Relaxed surfaces of InVO4 (P2/c)

Miller indices refer to the conventional cell with roughly a = 4.8 Å, b = 5.7 Å, c = 5.0 Å, beta = 92.6°. A slab's termination, or an adsorbate's site, needn't be the most stable one. Unless it was free, the lattice is the bulk crystal's, which may come from another functional.

A (010) slab (4 In, 16 O and 4 V atoms), relaxed in r2SCAN:
24
Lattice="4.7374 0 0 -0.185 4.9385 0 0 0 24.7329" pbc="T T F"
O 3.246 0.027 7.214
O 1.399 2.442 7.214
V 2.322 1.235 7.995
In -0.139 3.704 8.297
O 1.106 0.42 8.934
O 3.539 2.049 8.934
O 1.121 2.965 10.207
O 3.339 4.443 10.207
In -0.046 1.235 10.74
V 2.23 3.704 11.309
O 1.343 0.166 11.844
O 3.302 2.303 11.844
O 1.251 2.635 12.889
O 3.209 4.772 12.889
V 2.322 1.235 13.424
In -0.139 3.704 13.993
O 1.214 0.495 14.526
O 3.431 1.974 14.526
O 1.013 2.889 15.799
O 3.447 4.519 15.799
In -0.046 1.235 16.436
V 2.23 3.704 16.738
O 3.153 2.497 17.518
O 1.307 4.911 17.518

A (010) slab (4 In, 16 O and 4 V atoms), relaxed in r2SCAN:
24
Lattice="4.7374 0 0 -0.185 4.9385 0 0 0 24.4317" pbc="T T F"
O 1.229 2.779 7.225
O 3.231 4.629 7.225
In -0.046 1.235 7.984
V 2.23 3.704 8.24
O 1.299 0.054 8.904
O 3.346 2.415 8.904
O 1.221 2.559 9.919
O 3.239 4.849 9.919
V 2.322 1.235 10.504
In -0.139 3.704 11.005
O 1.198 0.494 11.576
O 3.447 1.975 11.576
O 1.105 2.964 12.856
O 3.355 4.444 12.856
In -0.046 1.235 13.427
V 2.23 3.704 13.928
O 1.314 0.089 14.513
O 3.331 2.38 14.513
O 1.207 2.523 15.527
O 3.253 4.884 15.527
V 2.322 1.235 16.192
In -0.139 3.704 16.448
O 1.322 0.309 17.206
O 3.323 2.16 17.206

A (11-1) slab (8 In, 32 O and 8 V atoms), relaxed in r2SCAN:
48
Lattice="6.7167 0 0 -3.211 6.6218 0 0 0 25.5277" pbc="T T F"
O 4.545 3.237 7.293
O 0.389 3.364 7.337
O 2.862 1.264 7.481
O -2.026 5.722 8.017
O 5.566 0.817 8.095
In 0.888 1.373 8.123
V -0.665 4.365 8.236
V 4.116 1.985 8.312
In 2.714 5.29 8.567
O 0.594 5.387 8.952
O 2.799 3.304 9.224
O -1.111 3.366 9.524
O 1.059 1.476 10.219
O 3.797 1.452 10.21
O 2.972 6.04 10.6
V 2.547 2.739 11.018
In 0.892 6.227 11.095
O -1.179 5.661 11.238
O 1.266 3.941 11.281
V 0.757 0.185 11.49
In -0.766 3.396 11.571
O 3.813 3.521 11.931
O -0.69 1.468 12.288
O 2.115 1.503 12.329
O 1.096 6.244 13.199
O -2.816 6.279 13.24
O -0.602 4.226 13.597
V 5.665 0.94 14.038
In 3.977 4.351 13.957
O 1.945 3.805 14.247
O 4.39 2.086 14.289
In 2.319 1.519 14.433
V 0.664 5.008 14.509
O 0.239 1.707 14.928
O -0.586 6.295 15.318
O 2.152 6.271 15.309
O 4.322 4.381 16.004
O 0.412 4.442 16.304
O 2.617 2.359 16.575
In 0.497 2.456 16.96
V -0.905 5.762 17.216
V 3.876 3.382 17.292
O 0.856 0.308 17.433
In 2.323 6.374 17.404
O 5.237 2.025 17.511
O 0.349 6.483 18.047
O 2.822 4.382 18.191
O -1.334 4.509 18.235

A (111) slab (8 In, 32 O and 8 V atoms), relaxed in r2SCAN:
48
Lattice="6.9728 0 0 3.3444 6.5554 0 0 0 26.1704" pbc="T T F"
O 4.078 4.075 7.009
O 4.5 0.502 7.799
O 6.511 2.346 8.096
O 0.732 0.059 8.272
V 6.03 0.799 8.543
V 4.026 4.457 8.528
In 2.659 0.687 8.81
O 9.285 5.087 8.791
In 7.583 3.994 9.004
O 5.814 4.994 8.986
O 3.698 2.82 9.29
O 5.653 0.916 10.249
O 8.157 2.376 10.255
O 2.946 0.384 10.88
O 4.208 5.142 11.022
O 7.734 4.804 11.238
In 4.198 2.285 11.281
V 5.843 5.358 11.561
O 5.962 3.384 11.709
In 9.385 6.009 11.722
V 7.779 2.765 11.867
O 2.564 3.02 12.37
O 7.394 1.191 12.475
O 4.647 0.874 12.96
O 5.67 5.682 13.211
O 2.923 5.364 13.696
O 7.753 3.535 13.8
V 2.538 3.791 14.304
In 0.932 0.547 14.448
O 4.355 3.172 14.462
V 4.474 1.197 14.609
O 2.583 1.751 14.933
In 6.119 4.27 14.889
O 6.109 1.414 15.149
O 7.371 6.172 15.29
O 2.16 4.179 15.916
O 4.664 5.639 15.922
O 6.62 3.735 16.881
O 4.503 1.561 17.185
In 2.734 2.562 17.166
O 1.032 1.469 17.379
In 7.659 5.868 17.36
V 6.291 2.098 17.643
V 4.288 5.756 17.627
O 9.586 6.497 17.898
O 3.806 4.209 18.075
O 5.817 6.053 18.371
O 6.239 2.48 19.162

A (110) slab (6 In, 24 O and 6 V atoms), relaxed in r2SCAN:
36
Lattice="4.942 0 0 0.1773 7.3571 0 0 0 24.6086" pbc="T T F"
O 1.212 1.452 6.903
O 1.789 5.603 7.033
In 1.452 3.529 7.573
V 1.279 7.207 7.631
O 4.608 6.913 7.939
O 3.305 2.859 8.218
O 1.846 0.094 9.187
O 0.408 3.876 9.319
V 3.811 2.892 9.831
In 3.835 6.542 9.839
O 4.43 1.285 10.072
O 2.846 4.734 10.072
O 2.301 2.603 10.863
O 0.649 6.022 10.954
V 1.348 4.45 11.103
In 1.211 0.87 11.249
O 4.799 3.453 11.569
O 3.115 7.137 11.891
O 2.004 4.531 12.718
O 0.143 0.858 13.04
In 3.731 3.441 13.36
V 3.771 7.217 13.506
O 2.641 1.708 13.745
O 4.47 5.646 13.654
O 0.512 3.026 14.537
O 2.273 6.934 14.537
V 1.131 1.419 14.778
In 1.285 5.126 14.769
O 4.534 0.435 15.289
O 3.096 4.217 15.421
O 1.637 1.451 16.39
O 0.511 4.755 16.669
In 3.49 0.782 17.036
V 3.84 4.461 16.978
O 3.331 6.065 17.575
O 3.73 2.858 17.705
